Relaxed structures: P42/mnm TiO2(100) on P213 FeSi(100)

3 cells of TiO2(100) on 2 of FeSi(100), with [010] along [010]; the film is strained by −0.8% and −4.1% in the plane and +3.1% along its normal. The learned potential PET-MAD placed the film on the substrate, for up to three pairs of terminations. DFT then relaxed up to 6 Å on each side of the interface, with the rest of the substrate held and the rest of the film rigid, and the same atoms of each slab alone.

The strained slab of P42/mnm TiO2(100) alone (48 O and 24 Ti atoms), relaxed in r2SCAN+rVV10:
72
Lattice="4.3987 0 0 0 8.7973 0 0 0 32" pbc="T T F"
O 3.228 1.243 6.816
O 3.227 4.176 6.816
O 3.227 7.108 6.816
Ti 3.78 2.709 7.774
Ti 3.78 5.641 7.774
Ti 3.78 8.574 7.774
O 0.576 1.244 8.533
O 0.576 4.177 8.532
O 0.576 7.109 8.532
O 2.689 2.71 9.251
O 2.689 5.643 9.251
O 2.689 8.575 9.251
Ti 1.632 1.243 10.068
Ti 1.632 4.176 10.069
Ti 1.632 7.108 10.069
O 0.762 2.71 10.935
O 0.762 5.643 10.935
O 0.762 8.575 10.936
O 2.963 1.244 11.586
O 2.962 4.177 11.586
O 2.962 7.109 11.586
Ti 3.857 2.707 12.454
Ti 3.857 5.639 12.454
Ti 3.857 8.572 12.454
O 0.362 1.244 13.342
O 0.362 4.177 13.342
O 0.362 7.109 13.342
O 2.56 2.715 13.932
O 2.56 5.647 13.932
O 2.56 8.58 13.932
Ti 1.657 1.243 14.819
Ti 1.657 4.176 14.819
Ti 1.657 7.108 14.819
O 0.755 2.707 15.709
O 0.755 5.639 15.709
O 0.755 8.572 15.709
O 2.956 1.238 16.297
O 2.956 4.17 16.297
O 2.956 7.102 16.297
Ti 3.857 2.707 17.186
Ti 3.857 5.639 17.186
Ti 3.857 8.572 17.186
O 0.362 1.244 18.074
O 0.362 4.177 18.074
O 0.362 7.109 18.074
O 2.56 2.715 18.664
O 2.56 5.647 18.664
O 2.56 8.58 18.664
Ti 1.657 1.243 19.551
Ti 1.657 4.176 19.551
Ti 1.657 7.108 19.551
O 0.777 2.713 20.429
O 0.777 5.645 20.429
O 0.777 8.578 20.429
O 2.971 1.246 21.064
O 2.971 4.178 21.064
O 2.971 7.111 21.064
Ti 3.826 2.712 21.931
Ti 3.826 5.644 21.931
Ti 3.826 8.577 21.931
O 0.48 1.244 22.763
O 0.48 4.177 22.763
O 0.48 7.109 22.763
O 2.775 2.716 23.467
O 2.775 5.648 23.467
O 2.775 8.581 23.467
Ti 1.58 1.24 24.223
Ti 1.58 4.173 24.223
Ti 1.58 7.105 24.223
O 1.028 2.711 25.182
O 1.028 5.644 25.182
O 1.028 8.576 25.182
